Relaxed structures: Y3ScO6

In Y3ScO6, one Sc atom in 4 (site 1 of 2) was replaced by V or In. All runs used one cell of 40 atoms, in which the atoms and the lattice relaxed.

V substituting for Sc (site 1 of 2) in Y3ScO6 (R-3), 1 in 4, spin-polarized, relaxed in HSE06:
{"group": "R-3", "cell": {"a": 9.424, "c": 21.652}, "sites": [["O", "18f", 0.0272, 0.1828, 0.0576], ["O", "18f", 0.0284, 0.1863, 0.5604], ["O", "18f", 0.0286, 0.2106, 0.7986], ["O", "18f", 0.0287, 0.2093, 0.2983], ["Sc", "3b", 0, 0, 0.5], ["Sc", "6c", 0, 0, 0.2494], ["V", "3a", 0, 0, 0], ["Y", "18f", 0.0409, 0.2675, 0.3975], ["Y", "18f", 0.0416, 0.266, 0.8989]]}

V substituting for Sc (site 1 of 2) in Y3ScO6 (R-3), 1 in 4, spin-polarized, relaxed in PBEsol:
{"group": "R-3", "cell": {"a": 9.403, "c": 21.461}, "sites": [["O", "18f", 0.0274, 0.1833, 0.057], ["O", "18f", 0.0285, 0.1868, 0.5604], ["O", "18f", 0.0287, 0.2108, 0.7988], ["O", "18f", 0.0288, 0.2093, 0.2983], ["Sc", "3b", 0, 0, 0.5], ["Sc", "6c", 0, 0, 0.2492], ["V", "3a", 0, 0, 0], ["Y", "18f", 0.0412, 0.2677, 0.3979], ["Y", "18f", 0.0419, 0.2661, 0.8997]]}

V substituting for Sc (site 1 of 2) in Y3ScO6 (R-3), 1 in 4, spin-polarized, relaxed in r2SCAN:
{"group": "R-3", "cell": {"a": 9.454, "c": 21.629}, "sites": [["O", "18f", 0.0273, 0.1833, 0.0573], ["O", "18f", 0.0284, 0.2102, 0.7988], ["O", "18f", 0.0284, 0.1866, 0.5603], ["O", "18f", 0.0284, 0.2089, 0.2984], ["Sc", "3b", 0, 0, 0.5], ["Sc", "6c", 0, 0, 0.2493], ["V", "3a", 0, 0, 0], ["Y", "18f", 0.0411, 0.2676, 0.3978], ["Y", "18f", 0.0417, 0.2661, 0.8993]]}

V substituting for Sc (site 1 of 2) in Y3ScO6 (R-3), 1 in 4, spin-polarized, relaxed in r2SCAN+rVV10:
{"group": "R-3", "cell": {"a": 9.436, "c": 21.548}, "sites": [["O", "18f", 0.0274, 0.1835, 0.0571], ["O", "18f", 0.0282, 0.21, 0.7989], ["O", "18f", 0.0282, 0.2086, 0.2985], ["O", "18f", 0.0285, 0.1868, 0.5602], ["Sc", "3b", 0, 0, 0.5], ["Sc", "6c", 0, 0, 0.2493], ["V", "3a", 0, 0, 0], ["Y", "18f", 0.0412, 0.2677, 0.3979], ["Y", "18f", 0.0418, 0.2661, 0.8995]]}

In substituting for Sc (site 1 of 2) in Y3ScO6 (R-3), 1 in 4, relaxed in HSE06:
{"group": "R-3", "cell": {"a": 9.436, "c": 21.976}, "sites": [["In", "3a", 0, 0, 0], ["O", "18f", 0.0272, 0.185, 0.5601], ["O", "18f", 0.0277, 0.2091, 0.7981], ["O", "18f", 0.0278, 0.2098, 0.2983], ["O", "18f", 0.0281, 0.1881, 0.0625], ["Sc", "3b", 0, 0, 0.5], ["Sc", "6c", 0, 0, 0.2501], ["Y", "18f", 0.0411, 0.2678, 0.8963], ["Y", "18f", 0.0419, 0.2667, 0.397]]}

In substituting for Sc (site 1 of 2) in Y3ScO6 (R-3), 1 in 4, relaxed in PBEsol:
{"group": "R-3", "cell": {"a": 9.407, "c": 21.872}, "sites": [["In", "3a", 0, 0, 0], ["O", "18f", 0.0272, 0.2091, 0.798], ["O", "18f", 0.0274, 0.1852, 0.5601], ["O", "18f", 0.0274, 0.2099, 0.2983], ["O", "18f", 0.0284, 0.1887, 0.0629], ["Sc", "3b", 0, 0, 0.5], ["Sc", "6c", 0, 0, 0.2501], ["Y", "18f", 0.0412, 0.2681, 0.8963], ["Y", "18f", 0.0421, 0.2667, 0.3971]]}

In substituting for Sc (site 1 of 2) in Y3ScO6 (R-3), 1 in 4, relaxed in r2SCAN:
{"group": "R-3", "cell": {"a": 9.46, "c": 21.987}, "sites": [["In", "3a", 0, 0, 0], ["O", "18f", 0.0271, 0.2087, 0.7982], ["O", "18f", 0.0273, 0.2094, 0.2984], ["O", "18f", 0.0273, 0.1851, 0.56], ["O", "18f", 0.0282, 0.1882, 0.0624], ["Sc", "3b", 0, 0, 0.5], ["Sc", "6c", 0, 0, 0.2501], ["Y", "18f", 0.0412, 0.2679, 0.8964], ["Y", "18f", 0.0419, 0.2667, 0.3971]]}

In substituting for Sc (site 1 of 2) in Y3ScO6 (R-3), 1 in 4, relaxed in r2SCAN+rVV10:
{"group": "R-3", "cell": {"a": 9.441, "c": 21.914}, "sites": [["In", "3a", 0, 0, 0], ["O", "18f", 0.0268, 0.2084, 0.7982], ["O", "18f", 0.0269, 0.2091, 0.2985], ["O", "18f", 0.0274, 0.1853, 0.5599], ["O", "18f", 0.0283, 0.1884, 0.0624], ["Sc", "3b", 0, 0, 0.5], ["Sc", "6c", 0, 0, 0.2501], ["Y", "18f", 0.0412, 0.268, 0.8965], ["Y", "18f", 0.042, 0.2668, 0.3972]]}
